Relaxed surfaces of In4As3P (P-43m)

Miller indices refer to the conventional cell with roughly a = 6.1 Å. A slab's termination, or an adsorbate's site, needn't be the most stable one. Unless it was free, the lattice is the bulk crystal's, which may come from another functional.

A (100) slab with O added as an adsorbate (12 As, 16 In, 1 O and 4 P atoms), relaxed in r2SCAN+rVV10 with the first 22 atoms held:
33
Lattice="6.0329 0 0 0 12.0659 0 0 0 26.4059" pbc="T T F"
As 0.689 9.563 5.852
As 2.468 11.305 5.86
In 4.625 10.464 7.347
In 3.706 5.568 7.524
In 1.777 0.916 7.723
In 1.413 7.791 7.657
As 3.045 3.024 8.665
P 6.006 6.028 8.849
P 5.891 12.002 9.03
As 3.214 9.015 9.088
In 1.463 4.448 10.286
In 4.428 1.531 10.388
In 1.501 10.545 10.433
In 4.675 7.425 10.557
As 5.97 3.012 11.871
As 2.99 5.963 11.917
As 0.063 9.045 12.035
As 3.043 11.996 11.989
In 1.358 1.392 13.349
In 4.532 4.512 13.473
In 1.605 7.564 13.518
In 4.57 10.481 13.62
As 2.899 2.933 14.802
P 0.03 6.02 14.807
P 0.046 0 15.078
As 2.999 9.051 15.271
In 1.273 4.364 16.289
In 4.607 1.711 16.353
In 4.456 7.137 16.438
In 2.357 11.569 16.375
O 2.915 5.555 16.909
As 5.625 3.43 18.097
As 4.03 5.356 18.367

A (110) slab (15 As, 20 In and 5 P atoms), relaxed in r2SCAN+rVV10 with the first 16 atoms held:
40
Lattice="6.0329 0 0 0 8.5319 0 0 0 33.5707" pbc="T T F"
In 1.484 4.266 13.535
In 1.484 0 13.603
As 3.016 2.133 13.569
As 3.016 6.399 13.569
P 0 0 15.702
In 4.549 2.099 15.702
As 0 4.266 15.702
In 4.549 6.433 15.702
In 1.484 0 17.801
As 3.016 2.133 17.835
As 3.016 6.399 17.835
In 1.484 4.266 17.869
As 0 0 19.968
In 4.549 2.167 19.968
P 0 4.266 19.968
In 4.549 6.365 19.968
As 0.228 4.266 6.886
P 0.175 0 6.999
In 4.977 2.114 7.611
In 4.977 6.417 7.611
In 1.5 0 9.193
In 1.445 4.266 9.247
As 3.01 2.148 9.315
As 3.01 6.384 9.315
As 0.034 0 11.412
P 0.019 4.266 11.418
In 4.564 2.165 11.457
In 4.564 6.367 11.457
In 1.495 4.266 22.042
In 1.525 0 22.09
As 3.056 2.143 22.138
As 3.056 6.389 22.138
P 0 0 24.179
As -0.001 4.266 24.22
In 4.543 2.089 24.351
In 4.543 6.442 24.351
In 1.888 0 25.859
In 1.993 4.266 25.895
As 3.218 2.095 26.65
As 3.218 6.437 26.65

A (100) slab with C added as an adsorbate (12 As, 1 C, 16 In and 4 P atoms), relaxed in RPBE with the first 22 atoms held:
33
Lattice="6.1952 0 0 0 12.3904 0 0 0 26.7304" pbc="T T F"
As 0.634 9.94 5.876
As 2.456 11.701 5.871
In 4.672 4.873 6.887
In 4.672 10.862 7.398
In 1.794 0.97 7.835
In 1.231 8.252 7.854
As 3.126 3.101 8.774
P 0.003 6.228 8.915
As 3.283 9.288 9.148
P 6.033 12.35 9.146
In 1.55 4.648 10.393
In 4.557 1.602 10.54
In 4.77 7.619 10.632
In 1.512 10.838 10.586
As 6.187 3.111 12.031
As 3.095 6.149 12.089
As 3.1 12.344 12.142
As 0.008 9.306 12.199
In 1.425 1.424 13.599
In 4.684 4.643 13.645
In 1.638 7.797 13.69
In 4.645 10.843 13.837
As 2.919 3.138 15.123
P 0.075 6.196 15.083
P 6.193 0.035 15.302
As 3.031 9.339 15.469
In 4.264 7.145 16.356
In 4.922 1.986 16.467
In 1.385 4.754 16.836
In 2.233 11.848 16.899
C 3.281 5.681 17.663
As 6.108 3.259 18.522
As 3.804 4.342 18.771
